Relaxed surfaces of Ti3TaN4 (R-3m)

Miller indices refer to the conventional cell with roughly a = 3.0 Å, c = 29.6 Å. A slab's termination, or an adsorbate's site, needn't be the most stable one. Unless it was free, the lattice is the bulk crystal's, which may come from another functional.

A (01-18) slab (16 N, 4 Ta and 12 Ti atoms), relaxed in RPBE:
32
Lattice="3.0493 0 0 0 12.2372 0 0 0 21.4551" pbc="T T F"
N 0 3.05 7.192
N 0 6.152 7.419
N 0 9.19 7.48
N 0 12.23 7.489
Ti 1.525 1.553 7.583
Ta 1.525 4.571 7.576
Ti 1.525 7.7 7.651
Ti 1.525 10.71 7.652
Ta 0 3.067 9.513
Ti 0 0.005 9.636
N 1.525 4.664 9.643
N 1.525 7.683 9.627
N 1.525 10.722 9.638
N 1.525 1.511 9.681
Ti 0 6.172 9.722
Ti 0 9.209 9.693
Ti 1.525 10.705 11.734
N 0 3.128 11.774
Ti 1.525 4.634 11.819
N 0 6.155 11.818
Ti 1.525 7.668 11.762
N 0 9.193 11.828
N 0 12.212 11.812
Ta 1.525 1.572 11.942
Ti 0 6.166 13.803
Ti 0 9.177 13.804
Ta 0 0.068 13.879
Ti 0 3.086 13.872
N 1.525 4.646 13.966
N 1.525 7.687 13.975
N 1.525 10.725 14.036
N 1.525 1.589 14.263

A (01-18) slab with N added as an adsorbate (33 N, 8 Ta and 24 Ti atoms), relaxed in RPBE with the first 32 atoms held:
65
Lattice="6.0985 0 0 0 12.2372 0 0 0 21.4551" pbc="T T F"
N 0 3.05 5.942
N 3.049 3.05 5.942
N 0 6.152 6.169
N 3.049 6.152 6.169
N 0 9.19 6.23
N 3.049 9.19 6.23
N 0 12.23 6.239
N 3.049 12.23 6.239
Ti 1.525 1.553 6.333
Ti 4.574 1.553 6.333
Ta 1.525 4.571 6.326
Ta 4.574 4.571 6.326
Ti 1.525 7.7 6.401
Ti 4.574 7.7 6.401
Ti 1.525 10.71 6.402
Ti 4.574 10.71 6.402
Ta 0 3.067 8.263
Ta 3.049 3.067 8.263
Ti 0 0.005 8.386
Ti 3.049 0.005 8.386
N 1.525 1.511 8.431
N 4.574 1.511 8.431
N 1.525 4.664 8.393
N 4.574 4.664 8.393
N 1.525 7.683 8.377
N 4.574 7.683 8.377
Ti 0 9.209 8.443
Ti 3.049 9.209 8.443
N 1.525 10.722 8.388
N 4.574 10.722 8.388
Ti 0 6.172 8.472
Ti 3.049 6.172 8.472
N 0 3.149 10.51
N 3.049 3.08 10.533
Ti 1.532 7.66 10.498
Ti 4.566 7.66 10.498
Ti 1.473 10.752 10.493
Ti 4.625 10.752 10.493
Ti 1.537 4.608 10.604
Ti 4.562 4.608 10.604
N 0 6.15 10.578
N 3.049 6.147 10.574
N 0 9.184 10.582
N 3.049 9.222 10.594
N 0 12.234 10.56
N 3.049 12.231 10.586
Ta 1.463 1.551 10.664
Ta 4.635 1.551 10.664
Ta 3.049 0.016 12.645
Ti 0 3.046 12.628
Ti 3.049 3.181 12.627
Ti 0 6.134 12.568
Ti 3.049 6.17 12.563
Ti 0 9.178 12.562
Ti 3.049 9.163 12.552
N 1.525 7.675 12.71
N 4.573 7.675 12.71
N 1.544 10.695 12.743
N 4.555 10.695 12.743
N 1.524 4.642 12.753
N 4.574 4.642 12.753
N 1.526 1.544 12.851
N 4.573 1.544 12.851
Ta 0 12.185 13.422
N 0 12.076 15.158

A (01-18) slab with N added as an adsorbate (33 N, 8 Ta and 24 Ti atoms), relaxed in RPBE with the first 32 atoms held:
65
Lattice="6.0985 0 0 0 12.2372 0 0 0 21.4551" pbc="T T F"
N 0 3.05 5.942
N 3.049 3.05 5.942
N 0 6.152 6.169
N 3.049 6.152 6.169
N 0 9.19 6.23
N 3.049 9.19 6.23
N 0 12.23 6.239
N 3.049 12.23 6.239
Ti 1.525 1.553 6.333
Ti 4.574 1.553 6.333
Ta 1.525 4.571 6.326
Ta 4.574 4.571 6.326
Ti 1.525 7.7 6.401
Ti 4.574 7.7 6.401
Ti 1.525 10.71 6.402
Ti 4.574 10.71 6.402
Ta 0 3.067 8.263
Ta 3.049 3.067 8.263
Ti 0 0.005 8.386
Ti 3.049 0.005 8.386
N 1.525 1.511 8.431
N 4.574 1.511 8.431
N 1.525 4.664 8.393
N 4.574 4.664 8.393
N 1.525 7.683 8.377
N 4.574 7.683 8.377
Ti 0 9.209 8.443
Ti 3.049 9.209 8.443
N 1.525 10.722 8.388
N 4.574 10.722 8.388
Ti 0 6.172 8.472
Ti 3.049 6.172 8.472
N 0.019 3.104 10.514
N 3.02 3.128 10.504
Ti 4.578 7.649 10.479
Ti 1.518 7.664 10.483
Ti 1.531 10.712 10.476
Ti 4.573 10.787 10.54
Ti 1.527 4.632 10.583
Ti 4.565 4.633 10.558
N 0.003 6.151 10.559
N 3.042 6.162 10.559
N 3.067 9.188 10.563
N 6.08 9.197 10.562
N 3.065 12.207 10.648
N 6.089 0.003 10.663
Ta 1.552 1.479 10.698
Ta 4.549 1.591 10.711
Ti 3.055 6.174 12.545
Ti 6.091 6.172 12.545
Ti 0.008 9.144 12.529
Ti 3.036 9.14 12.528
N 1.525 10.51 12.548
Ti 3.059 3.194 12.597
Ti 6.068 3.19 12.597
N 1.52 4.703 12.711
N 1.523 7.672 12.698
N 4.571 7.683 12.71
N 1.512 1.893 12.758
N 4.569 4.679 12.762
N 4.58 10.742 12.844
Ta 0.131 0.023 12.933
Ta 2.944 0.025 12.924
N 4.581 1.523 12.953
N 1.538 12.23 14.296

A (01-18) slab with N added as an adsorbate (33 N, 8 Ta and 24 Ti atoms), relaxed in RPBE with the first 32 atoms held:
65
Lattice="6.0985 0 0 0 12.2372 0 0 0 21.4551" pbc="T T F"
N 0 3.05 5.942
N 3.049 3.05 5.942
N 0 6.152 6.169
N 3.049 6.152 6.169
N 0 9.19 6.23
N 3.049 9.19 6.23
N 0 12.23 6.239
N 3.049 12.23 6.239
Ti 1.525 1.553 6.333
Ti 4.574 1.553 6.333
Ta 1.525 4.571 6.326
Ta 4.574 4.571 6.326
Ti 1.525 7.7 6.401
Ti 4.574 7.7 6.401
Ti 1.525 10.71 6.402
Ti 4.574 10.71 6.402
Ta 0 3.067 8.263
Ta 3.049 3.067 8.263
Ti 0 0.005 8.386
Ti 3.049 0.005 8.386
N 1.525 1.511 8.431
N 4.574 1.511 8.431
N 1.525 4.664 8.393
N 4.574 4.664 8.393
N 1.525 7.683 8.377
N 4.574 7.683 8.377
Ti 0 9.209 8.443
Ti 3.049 9.209 8.443
N 1.525 10.722 8.388
N 4.574 10.722 8.388
Ti 0 6.172 8.472
Ti 3.049 6.172 8.472
N 0.009 3.111 10.525
N 3.041 3.112 10.525
Ti 1.525 7.666 10.491
Ti 4.574 7.661 10.491
Ti 1.525 10.733 10.488
Ti 4.574 10.732 10.477
Ti 1.525 4.624 10.558
Ti 4.574 4.623 10.554
N 3.051 6.152 10.56
N 6.097 6.151 10.56
N 3.053 9.196 10.568
N 6.095 9.196 10.568
N 3.061 12.215 10.567
N 6.087 12.216 10.568
Ta 1.525 1.544 10.723
Ta 4.573 1.565 10.734
Ti 0 6.169 12.541
Ti 3.05 6.17 12.541
Ti 0.014 9.156 12.53
Ti 3.036 9.156 12.53
Ti 3.088 3.158 12.634
Ti 6.059 3.158 12.633
Ta 0.037 0.058 12.732
Ta 3.011 0.058 12.733
N 1.525 4.7 12.689
N 4.574 4.685 12.734
N 1.525 7.686 12.703
N 4.574 7.702 12.723
N 1.525 10.616 12.701
N 4.574 10.753 12.725
N 4.574 1.574 13.037
N 1.525 1.913 13.328
N 1.523 0.715 14.05

A (01-18) slab (32 N, 8 Ta and 24 Ti atoms), relaxed in RPBE with the first 32 atoms held:
64
Lattice="6.0985 0 0 0 12.2372 0 0 0 21.4551" pbc="T T F"
N 0 3.05 5.942
N 3.049 3.05 5.942
N 0 6.152 6.169
N 3.049 6.152 6.169
N 0 9.19 6.23
N 3.049 9.19 6.23
N 0 12.23 6.239
N 3.049 12.23 6.239
Ti 1.525 1.553 6.333
Ti 4.574 1.553 6.333
Ta 1.525 4.571 6.326
Ta 4.574 4.571 6.326
Ti 1.525 7.7 6.401
Ti 4.574 7.7 6.401
Ti 1.525 10.71 6.402
Ti 4.574 10.71 6.402
Ta 0 3.067 8.263
Ta 3.049 3.067 8.263
Ti 0 0.005 8.386
Ti 3.049 0.005 8.386
N 1.525 1.511 8.431
N 4.574 1.511 8.431
N 1.525 4.664 8.393
N 4.574 4.664 8.393
N 1.525 7.683 8.377
N 4.574 7.683 8.377
Ti 0 9.209 8.443
Ti 3.049 9.209 8.443
N 1.525 10.722 8.388
N 4.574 10.722 8.388
Ti 0 6.172 8.472
Ti 3.049 6.172 8.472
N 0 3.129 10.522
N 3.049 3.127 10.523
Ti 1.525 7.666 10.511
Ti 4.573 7.666 10.511
Ti 1.524 10.704 10.478
Ti 4.575 10.704 10.478
Ti 1.525 4.638 10.565
Ti 4.573 4.638 10.565
N 0 6.155 10.566
N 3.049 6.154 10.566
N 0 9.192 10.577
N 3.049 9.195 10.577
N 0 12.211 10.564
N 3.049 12.212 10.565
Ta 1.523 1.572 10.69
Ta 4.576 1.572 10.69
Ta 0 0.07 12.63
Ta 3.049 0.07 12.629
Ti 0 3.088 12.619
Ti 3.049 3.084 12.62
Ti 0 6.166 12.552
Ti 3.049 6.166 12.552
Ti 0 9.178 12.552
Ti 3.049 9.176 12.552
N 1.524 4.647 12.715
N 4.574 4.647 12.715
N 1.525 7.687 12.725
N 4.574 7.687 12.725
N 1.525 10.725 12.785
N 4.573 10.725 12.785
N 1.526 1.589 13.016
N 4.573 1.589 13.016
